Relaxed point defects in Li2BaTa2O7 (I4/mmm)

Each is one defect in a periodic cell, named by the atoms that it adds and removes. Nearby atoms may have rearranged, and its site needn't be the most stable one. Unless it was free, the lattice is the bulk crystal's, which may come from another functional.

One O vacancy (Ba9Li18O62Ta18), relaxed in r2SCAN:
107
Lattice="11.9648 0 0 0 11.9648 0 -17.9472 -17.9472 9.0798" pbc="T T T"
Ba 0 0 0
Ba 3.995 0 0
Ba 7.969 0 0
O 1.99 1.99 0
O 5.982 2 0
O 9.975 1.99 0
Ba 0 3.995 0
Ba 3.959 3.959 0
Ba 8.006 3.959 0
O 2 5.982 0
O 9.965 5.982 0
Ba 0 7.969 0
Ba 3.959 8.006 0
Ba 8.006 8.006 0
O 1.99 9.975 0
O 5.982 9.965 0
O 9.975 9.975 0
O 5.982 4.065 1.922
O 4.065 5.982 1.922
O 7.9 5.982 1.922
O 5.982 7.9 1.922
O 0 -2.007 2.033
O 3.997 -2.007 1.989
O 7.968 -2.007 1.989
O -2.007 0 2.033
O 2.007 0 2.033
O 5.982 0 2.024
O 0 2.007 2.033
O 3.997 2.007 1.989
O 7.968 2.007 1.989
O -2.007 3.997 1.989
O 2.007 3.997 1.989
O 0 5.982 2.024
O -2.007 7.968 1.989
O 2.007 7.968 1.989
Ta -2.004 -2.004 2.144
Ta 2.004 -2.004 2.144
Ta 5.982 -2.001 2.148
Ta -2.004 2.004 2.144
Ta 2.004 2.004 2.144
Ta 5.982 2.001 2.148
Ta -2.001 5.982 2.148
Ta 2.001 5.982 2.148
Ta 5.982 5.982 2.433
O -2.029 -5.982 4.01
O 2.029 -5.982 4.01
O -5.982 -2.029 4.01
O -2.008 -2.008 4.006
O 2.008 -2.008 4.006
O -5.982 2.029 4.01
O -2.008 2.008 4.006
O 2.008 2.008 4.006
O -5.982 -5.982 4.232
Li 0 -2.086 4.304
Li -2.086 0 4.304
Li 2.086 0 4.304
Li 0 2.086 4.304
Li -2.006 -7.988 4.54
Li 2.006 -7.988 4.54
Li 0 -5.982 4.54
Li -2.006 -3.977 4.54
Li 2.006 -3.977 4.54
Li -7.988 -2.006 4.54
Li -3.977 -2.006 4.54
Li -5.982 0 4.54
Li -7.988 2.006 4.54
Li -3.977 2.006 4.54
Li -5.982 -8.068 4.776
Li -8.068 -5.982 4.776
Li -3.897 -5.982 4.776
Li -5.982 -3.897 4.776
O 0 0 4.848
O -7.99 -7.99 5.073
O -3.974 -7.99 5.073
O 0 -8.011 5.07
O -7.99 -3.974 5.073
O -3.974 -3.974 5.073
O 0 -3.953 5.07
O -8.011 0 5.07
O -3.953 0 5.07
Ta -11.965 -11.965 6.647
Ta -7.984 -11.965 6.932
Ta -3.981 -11.965 6.932
Ta -11.965 -7.984 6.932
Ta -7.986 -7.986 6.936
Ta -3.979 -7.986 6.936
Ta -11.965 -3.981 6.932
Ta -7.986 -3.979 6.936
Ta -3.979 -3.979 6.936
O -5.982 -7.989 7.046
O -7.989 -5.982 7.046
O -3.976 -5.982 7.046
O -5.982 -3.976 7.046
O -7.99 -13.95 7.091
O -3.975 -13.95 7.091
O -5.982 -11.965 7.056
O -7.99 -9.979 7.091
O -3.975 -9.979 7.091
O -13.95 -7.99 7.091
O -9.979 -7.99 7.091
O -11.965 -5.982 7.056
O -13.95 -3.975 7.091
O -9.979 -3.975 7.091
O -11.965 -13.882 7.157
O -13.882 -11.965 7.157
O -10.047 -11.965 7.157
O -11.965 -10.047 7.157
